Relaxed structures from a DFT study of C on As's site at the As core of the 90° Shockley partial in GaAs (F-43m)

They can include metastable forms and reference structures, such as a clean host or a free molecule. Learned potentials proposed many of the starting structures, and made any amorphous part.

The defect in the dipole's cell (As287CGa288, charge +1), relaxed in r2SCAN:
576
Lattice="19.6274 -19.6999 0.0151 21.968 19.6999 -0.0305 0 0 16.0337" pbc="T T T"
Ga 22.722 -15.992 0.01
As 15.676 -13.545 0.009
As 22.624 -13.538 0.007
Ga 17.995 -12.717 0.011
As 10.983 -10.262 0.022
As 17.969 -10.255 0.009
As 24.884 -10.236 0.001
Ga 20.288 -9.436 0.008
As 20.326 -6.976 0.009
As 27.21 -6.992 0.002
Ga 22.646 -6.155 0.006
Ga 29.515 -6.198 0.001
Ga 8.6 -6.132 0.017
Ga 15.705 -6.147 0.004
As 8.508 -3.667 0.018
As 15.831 -3.687 0.001
As 22.773 -3.695 0.005
Ga 3.804 -2.877 0.012
Ga 18.194 -2.871 0.006
Ga 25.098 -2.871 -0.003
As 18.527 -0.424 0.005
Ga 1.105 0.415 0.007
As 35.442 2.79 -0.014
As 21.145 2.87 -0.002
As 14.355 3.003 -0.002
Ga 23.48 3.704 -0.005
Ga 37.745 3.693 -0.019
Ga 16.644 3.762 0
As 30.603 6.096 0.033
As 16.708 6.196 0.008
As 23.586 6.159 0
Ga 32.941 6.946 -0.001
Ga 19.007 6.996 0
Ga 25.918 6.968 0.003
As 12.135 9.426 -0.01
As 19.022 9.44 0.004
As 25.95 9.431 0
Ga 28.277 10.249 0.011
Ga 14.413 10.274 0.003
Ga 21.32 10.262 -0.004
As 14.365 12.718 0.016
As 21.277 12.717 -0.01
As 28.249 12.718 -0.006
Ga 16.667 13.471 0.001
Ga 23.58 13.536 -0.013
As 23.465 15.994 -0.024
As 3.46 -0.42 0.06
Ga 7.896 0.423 0.07
Ga 30.592 3.609 0.085
Ga 13.901 0.62 0.25
As 32.443 -0.728 0.662
Ga 11.627 0.619 1.331
As 34.72 -0.644 1.726
Ga 12.178 -6.067 1.949
As 12.238 -3.577 1.864
As 28.798 -0.488 1.941
Ga 24.335 0.42 1.933
As 10.968 2.938 1.904
As 16.98 -16.826 2.004
Ga 19.282 -15.989 2.011
As 19.169 -13.537 2.011
As 26.045 -13.503 1.992
Ga 14.469 -12.756 2.014
Ga 21.473 -12.713 2.009
As 14.467 -10.271 2.01
As 21.442 -10.259 2.008
As 28.31 -10.256 1.994
Ga 30.618 -9.495 2.005
Ga 9.819 -9.405 2.03
Ga 16.801 -9.44 2.015
Ga 23.746 -9.432 2.008
As 30.614 -7.076 2.002
As 16.843 -6.969 2.021
As 23.778 -6.98 2.007
As 9.83 -6.91 2.018
Ga 19.181 -6.156 2.015
Ga 26.087 -6.175 2.001
As 5.019 -3.68 2.024
As 19.311 -3.693 2.021
As 26.213 -3.721 1.985
Ga 35.095 -3.07 1.998
Ga 21.653 -2.863 2.006
Ga 28.538 -2.948 1.979
Ga 14.678 -2.823 1.986
As 21.974 -0.414 1.986
Ga 17.49 0.43 2.027
Ga 39.262 0.42 1.957
As 4.237 2.872 2
As 17.716 2.881 2.006
As 24.641 2.868 1.989
Ga 34.156 3.547 1.993
Ga 20.027 3.703 2.005
Ga 27.018 3.658 1.996
Ga 6.489 3.762 1.964
Ga 13.215 3.831 1.978
As 27.092 6.129 2.002
As 34.104 6.055 1.99
As 13.269 6.247 2.006
As 20.129 6.156 2.005
Ga 29.44 6.931 2.042
Ga 8.704 7.017 1.953
Ga 15.57 7.015 2.005
Ga 22.44 6.984 2.005
As 22.473 9.442 2.003
As 29.464 9.421 2.016
As 15.565 9.454 2.007
Ga 17.867 10.244 2.008
Ga 24.788 10.263 2.002
As 17.826 12.686 2.006
As 24.759 12.726 1.995
Ga 20.108 13.523 1.993
Ga 27.078 13.555 2.001
As 19.968 15.976 1.96
Ga 22.257 16.806 1.969
As 21.961 19.267 1.974
Ga 32.908 -6.294 2.108
As 32.83 -3.873 2.129
Ga 7.34 -2.813 2.062
As 15.184 -0.403 2.068
Ga 4.633 0.426 2.057
As 31.72 2.727 2.12
As 7.024 -0.356 2.2
Ga 31.067 0.33 2.398
As 11.759 -0.368 3.669
Ga 11.171 -2.769 3.92
As 38.074 -0.439 3.907
Ga 27.662 0.389 3.899
Ga 35.681 0.397 3.857
Ga 9.858 3.811 3.937
As 20.436 -16.828 4.015
Ga 22.723 -15.991 4.017
As 15.676 -13.551 4.013
As 22.616 -13.543 4.014
Ga 17.997 -12.723 4.014
Ga 24.906 -12.718 4.01
As 10.984 -10.277 4.026
As 17.973 -10.262 4.014
As 24.867 -10.275 4.011
Ga 27.163 -9.477 4.002
Ga 13.305 -9.401 4.006
Ga 20.292 -9.442 4.013
As 20.334 -6.983 4.013
As 27.165 -7.047 4.008
As 13.326 -6.908 3.987
Ga 29.479 -6.343 4.008
Ga 22.65 -6.156 4.009
Ga 15.683 -6.118 4.023
Ga 8.671 -6.025 4.028
As 29.471 -3.93 3.998
As 36.226 -3.778 4.03
As 22.784 -3.701 4.002
As 15.782 -3.647 4.034
As 8.691 -3.511 4.031
Ga 3.774 -2.891 4.014
Ga 18.168 -2.852 4.023
Ga 25.11 -2.885 3.989
As 3.447 -0.432 4.015
As 25.357 -0.43 3.972
Ga 1.12 0.419 3.99
Ga 20.874 0.422 4.02
As 28.157 2.814 4.022
As 35.415 2.843 3.988
As 14.291 2.886 3.966
As 21.156 2.872 4.006
As 7.574 2.99 3.989
Ga 16.587 3.707 4.003
Ga 23.494 3.698 3.998
Ga 37.75 3.688 3.973
As 9.846 6.237 3.951
As 16.677 6.16 4.01
As 23.598 6.16 4.004
Ga 32.943 6.924 4.004
Ga 12.139 7.026 4.009
Ga 18.984 6.967 4.008
Ga 25.931 6.977 4.004
As 12.128 9.448 4.013
As 19.009 9.416 4.007
As 25.97 9.449 4.003
Ga 14.439 10.204 4.04
Ga 21.307 10.25 4.005
Ga 28.302 10.285 4.013
As 21.268 12.706 3.998
As 28.304 12.773 4
Ga 16.687 13.475 4.021
Ga 23.569 13.526 3.995
As 23.44 15.982 3.978
Ga 18.838 16.807 3.974
As 18.513 -0.404 4.07
Ga 14.062 0.422 4.06
Ga 30.585 3.575 4.119
As 30.603 6.07 4.067
As 14.419 12.627 4.082
Ga 31.688 -3.064 4.189
Ga 8.05 0.605 4.265
As 31.172 -0.659 4.747
Ga 10.319 0.609 5.351
As 28.872 -0.633 5.757
As 34.788 -0.494 5.921
Ga 39.244 0.413 5.92
As 10.945 2.928 5.918
As 16.958 -16.831 6.014
Ga 19.267 -15.999 6.018
As 19.159 -13.544 6.022
As 26.043 -13.503 6.027
Ga 14.508 -12.713 6.019
Ga 21.465 -12.722 6.021
As 21.433 -10.267 6.021
As 28.311 -10.257 6.008
As 14.487 -10.242 6.008
Ga 30.615 -9.48 6.036
Ga 9.82 -9.414 6.03
Ga 16.818 -9.429 6.017
Ga 23.735 -9.443 6.014
As 30.607 -7.054 6.044
As 16.858 -6.966 6.013
As 23.763 -6.995 6.017
As 9.829 -6.917 6.029
Ga 19.194 -6.153 6.016
Ga 26.072 -6.207 6.016
Ga 12.174 -6.068 6.01
As 26.146 -3.761 6.015
As 4.99 -3.705 6.015
As 19.331 -3.695 6.013
As 12.228 -3.573 6.006
Ga 28.449 -3.036 5.99
Ga 35.075 -2.96 6.021
Ga 21.678 -2.869 6.014
Ga 7.305 -2.836 6.015
As 21.987 -0.419 6.018
Ga 4.477 0.428 6.041
Ga 24.317 0.428 6
As 4.231 2.881 6.008
As 17.695 2.879 6.015
As 24.627 2.873 6.009
Ga 13.236 3.731 5.977
Ga 20.019 3.693 6.007
Ga 26.989 3.683 6.002
Ga 34.236 3.672 6.035
Ga 6.497 3.761 6.02
As 20.123 6.15 6.012
As 27.083 6.146 6.014
As 34.156 6.137 6.01
As 13.257 6.173 5.999
Ga 29.431 6.945 6.047
Ga 8.708 7.009 5.972
Ga 15.557 6.973 6.023
Ga 22.437 6.976 6.007
As 15.572 9.409 6.044
As 22.467 9.435 6.009
As 29.461 9.429 6.022
Ga 17.869 10.22 6.015
Ga 24.784 10.25 6.006
As 17.839 12.663 6.013
As 24.749 12.713 6
Ga 20.114 13.524 6.003
Ga 27.066 13.535 5.997
As 19.996 15.982 5.988
Ga 22.278 16.815 5.988
As 21.974 19.277 5.959
Ga 32.903 -6.286 6.098
Ga 14.642 -2.793 6.059
As 6.774 -0.415 6.099
Ga 17.334 0.434 6.071
As 31.912 2.8 6.15
As 32.859 -3.856 6.168
As 14.935 -0.339 6.197
Ga 32.558 0.416 6.453
As 10.189 -0.398 7.675
Ga 10.825 -2.796 7.92
As 25.523 -0.428 7.943
Ga 27.926 0.4 7.904
Ga 35.932 0.378 7.881
Ga 9.872 3.781 7.935
As 20.431 -16.829 8.024
Ga 22.72 -15.993 8.028
As 15.68 -13.539 8.027
As 22.622 -13.539 8.025
Ga 17.999 -12.713 8.029
Ga 24.904 -12.677 8.02
As 10.983 -10.267 8.039
As 17.972 -10.252 8.026
As 24.881 -10.237 8.02
Ga 13.315 -9.427 8.016
Ga 20.291 -9.434 8.025
Ga 27.186 -9.436 8.013
As 20.331 -6.974 8.025
As 27.21 -6.991 8.023
As 13.356 -6.949 7.994
Ga 22.652 -6.153 8.024
Ga 29.519 -6.207 8.05
Ga 8.599 -6.133 8.033
Ga 15.705 -6.147 8.02
As 29.576 -3.751 8.041
As 36.22 -3.804 8.011
As 8.505 -3.668 8.034
As 15.832 -3.687 8.016
As 22.791 -3.693 8.027
Ga 3.798 -2.878 8.032
Ga 18.196 -2.87 8.02
Ga 25.123 -2.872 8.028
As 18.528 -0.422 8.02
As 38.231 -0.447 7.961
Ga 1.103 0.415 8.027
Ga 20.859 0.424 8.004
As 28.194 2.842 7.986
As 35.445 2.813 8.022
As 7.625 2.888 8.002
As 21.145 2.871 8.014
As 14.354 3.004 8.016
Ga 23.481 3.704 8.011
Ga 37.753 3.702 8.004
Ga 16.642 3.767 8.021
As 9.84 6.21 7.97
As 16.704 6.202 8.035
As 23.585 6.159 8.015
Ga 32.942 6.939 8.018
Ga 12.14 6.99 8.001
Ga 19.005 6.995 8.019
Ga 25.918 6.966 8.019
As 12.134 9.416 8.012
As 19.02 9.439 8.026
As 25.95 9.43 8.015
Ga 28.277 10.247 8.024
Ga 21.318 10.264 8.015
As 21.276 12.72 8.012
As 28.248 12.716 8.009
Ga 16.687 13.457 8.011
Ga 23.579 13.537 8.006
As 23.457 15.995 8.002
Ga 18.839 16.787 8.001
As 3.457 -0.422 8.08
Ga 7.894 0.421 8.086
Ga 30.6 3.588 8.112
As 30.609 6.081 8.051
Ga 14.43 10.218 8.052
As 14.399 12.652 8.097
Ga 31.887 -3.034 8.275
Ga 13.9 0.621 8.267
As 32.445 -0.641 8.747
Ga 11.626 0.619 9.348
As 34.737 -0.648 9.751
As 12.237 -3.577 9.879
As 10.968 2.938 9.923
As 16.981 -16.825 10.028
Ga 19.283 -15.988 10.031
As 19.17 -13.536 10.029
As 26.046 -13.502 10.01
Ga 14.469 -12.756 10.034
Ga 21.474 -12.712 10.027
As 14.468 -10.27 10.027
As 21.443 -10.258 10.027
As 28.312 -10.253 10.013
Ga 30.621 -9.49 10.026
Ga 9.819 -9.405 10.045
Ga 16.801 -9.439 10.032
Ga 23.747 -9.431 10.029
As 30.618 -7.07 10.043
As 16.843 -6.969 10.037
As 23.779 -6.979 10.027
As 9.83 -6.91 10.033
Ga 19.181 -6.155 10.03
Ga 26.089 -6.174 10.027
Ga 12.178 -6.066 9.965
As 5.019 -3.68 10.041
As 19.312 -3.693 10.035
As 26.219 -3.72 10.038
Ga 35.093 -3.079 10.044
Ga 21.654 -2.862 10.02
Ga 14.678 -2.823 10.001
As 28.816 -0.489 9.979
As 21.978 -0.413 10.002
Ga 17.489 0.43 10.042
Ga 24.34 0.421 9.952
Ga 39.265 0.421 9.989
As 4.237 2.872 10.017
As 17.716 2.881 10.024
As 24.642 2.868 10.005
Ga 34.152 3.549 10.035
Ga 20.027 3.704 10.021
Ga 27.019 3.657 10.018
Ga 6.489 3.763 9.98
Ga 13.215 3.831 9.998
As 27.092 6.129 10.018
As 34.103 6.056 10.014
As 13.269 6.247 10.028
As 20.129 6.156 10.023
Ga 8.705 7.019 9.971
Ga 15.571 7.016 10.042
Ga 22.44 6.985 10.02
As 22.473 9.442 10.019
As 29.465 9.421 10.029
Ga 17.866 10.246 10.031
Ga 24.788 10.263 10.018
As 17.825 12.689 10.032
As 24.759 12.726 10.013
Ga 20.107 13.523 10.019
Ga 27.078 13.554 10.017
As 19.968 15.976 10.026
Ga 22.256 16.805 10.007
As 21.963 19.267 9.997
Ga 28.544 -2.947 10.078
Ga 7.34 -2.813 10.078
As 15.184 -0.403 10.084
Ga 4.633 0.427 10.075
Ga 29.441 6.931 10.055
As 15.565 9.455 10.07
Ga 32.91 -6.28 10.157
As 7.024 -0.355 10.217
As 31.716 2.728 10.169
As 32.836 -3.86 10.345
Ga 31.068 0.329 10.527
As 11.759 -0.368 11.686
Ga 11.172 -2.769 11.936
As 38.06 -0.439 11.929
Ga 27.666 0.388 11.931
Ga 35.657 0.369 11.912
As 20.439 -16.827 12.033
Ga 22.727 -15.988 12.035
As 15.674 -13.555 12.032
As 22.619 -13.541 12.032
Ga 17.994 -12.725 12.031
Ga 24.909 -12.715 12.028
As 10.984 -10.271 12.043
As 17.971 -10.264 12.031
As 24.872 -10.273 12.03
Ga 27.169 -9.471 12.024
Ga 13.306 -9.398 12.023
Ga 20.29 -9.443 12.03
As 20.33 -6.984 12.029
As 27.169 -7.043 12.03
As 13.326 -6.906 12.003
Ga 22.646 -6.157 12.027
Ga 15.683 -6.117 12.038
Ga 8.672 -6.025 12.044
As 22.769 -3.701 12.022
As 15.78 -3.647 12.049
As 8.693 -3.511 12.046
Ga 3.78 -2.89 12.035
Ga 18.165 -2.853 12.036
Ga 25.089 -2.883 12.018
As 3.45 -0.431 12.034
As 25.357 -0.429 11.993
Ga 1.123 0.42 12.011
Ga 20.873 0.422 12.034
As 28.155 2.817 12.045
As 35.413 2.826 12.02
As 14.292 2.886 11.984
As 21.156 2.871 12.021
As 7.576 2.994 12.006
Ga 16.589 3.703 12.024
Ga 23.493 3.699 12.013
Ga 37.744 3.683 11.995
Ga 9.86 3.818 11.955
As 9.85 6.245 11.969
As 16.681 6.155 12.036
As 23.598 6.161 12.019
Ga 32.943 6.933 12.024
Ga 12.142 7.038 12.029
Ga 18.986 6.969 12.027
Ga 25.931 6.978 12.019
As 19.01 9.418 12.029
As 25.971 9.45 12.018
As 12.133 9.461 12.034
Ga 21.309 10.249 12.023
Ga 28.302 10.286 12.026
As 21.268 12.704 12.02
As 28.306 12.774 12.015
Ga 16.663 13.492 12.033
Ga 23.569 13.525 12.014
As 23.448 15.981 12.005
Ga 18.782 16.805 12.03
Ga 29.478 -6.326 12.056
As 29.568 -3.921 12.066
As 36.155 -3.768 12.114
As 18.512 -0.406 12.084
Ga 14.062 0.421 12.077
Ga 30.577 3.601 12.148
As 30.599 6.089 12.086
Ga 14.424 10.268 12.088
As 14.382 12.702 12.171
Ga 8.052 0.609 12.28
Ga 31.836 -3.2 12.595
As 31.182 -0.723 12.854
Ga 10.322 0.612 13.369
As 28.856 -0.658 13.787
As 34.713 -0.567 13.931
Ga 39.239 0.41 13.936
As 10.946 2.931 13.935
As 16.961 -16.834 14.03
Ga 19.268 -15.999 14.035
As 19.159 -13.545 14.039
As 26.056 -13.489 14.044
Ga 14.508 -12.709 14.036
Ga 21.465 -12.723 14.038
As 21.431 -10.269 14.037
As 14.487 -10.239 14.025
As 28.341 -10.225 14.025
Ga 9.819 -9.409 14.047
Ga 16.817 -9.428 14.033
Ga 23.733 -9.446 14.031
As 16.856 -6.966 14.029
As 23.755 -6.999 14.034
As 9.83 -6.914 14.046
Ga 19.191 -6.154 14.032
Ga 26.062 -6.211 14.033
Ga 12.175 -6.067 14.027
As 26.13 -3.769 14.03
As 4.998 -3.705 14.031
As 19.32 -3.696 14.029
As 12.228 -3.573 14.023
Ga 28.436 -3.068 14.01
Ga 21.661 -2.868 14.03
Ga 7.311 -2.835 14.032
As 21.981 -0.419 14.033
Ga 24.308 0.432 14.015
As 4.239 2.888 14.025
As 17.698 2.873 14.032
As 24.623 2.877 14.026
Ga 13.237 3.734 13.994
Ga 20.021 3.692 14.024
Ga 26.984 3.688 14.02
Ga 6.505 3.772 14.037
As 20.126 6.149 14.029
As 34.157 6.147 14.027
As 13.259 6.176 14.015
As 27.08 6.151 14.031
Ga 8.722 7.036 13.989
Ga 15.555 6.983 14.04
Ga 22.44 6.975 14.023
As 22.47 9.433 14.025
As 29.459 9.439 14.039
Ga 17.868 10.235 14.032
Ga 24.786 10.25 14.023
As 17.824 12.674 14.03
As 24.752 12.712 14.016
Ga 20.102 13.521 14.02
Ga 27.069 13.534 14.014
As 19.991 15.978 14.005
Ga 22.272 16.817 14.005
As 21.971 19.278 13.976
Ga 30.648 -9.416 14.052
As 30.683 -6.982 14.059
Ga 32.899 -5.876 14.131
Ga 34.724 -3.108 14.054
Ga 14.642 -2.794 14.076
As 6.778 -0.413 14.116
Ga 4.483 0.433 14.057
Ga 17.336 0.429 14.087
Ga 34.234 3.683 14.051
Ga 29.425 6.959 14.066
As 15.571 9.421 14.06
C 32.875 -3.851 14.183
As 14.936 -0.341 14.214
As 31.907 2.833 14.165
Ga 32.542 0.459 14.491
As 10.19 -0.398 15.692
Ga 32.049 -3.195 15.912
Ga 10.827 -2.796 15.938
Ga 35.9 0.337 15.86
Ga 27.912 0.398 15.902
As 20.433 -16.828 16.04
Ga 24.906 -12.675 16.035
Ga 13.314 -9.425 16.033
Ga 27.19 -9.433 16.025
As 13.355 -6.948 16.011
As 29.645 -3.751 16.011
As 36.153 -3.799 15.974
As 25.508 -0.427 15.956
As 38.213 -0.448 15.968
Ga 20.857 0.423 16.022
As 28.19 2.842 15.999
As 7.628 2.891 16.019
Ga 9.874 3.786 15.951
As 9.843 6.216 15.986
Ga 12.142 6.999 16.014
Ga 18.784 16.786 15.981
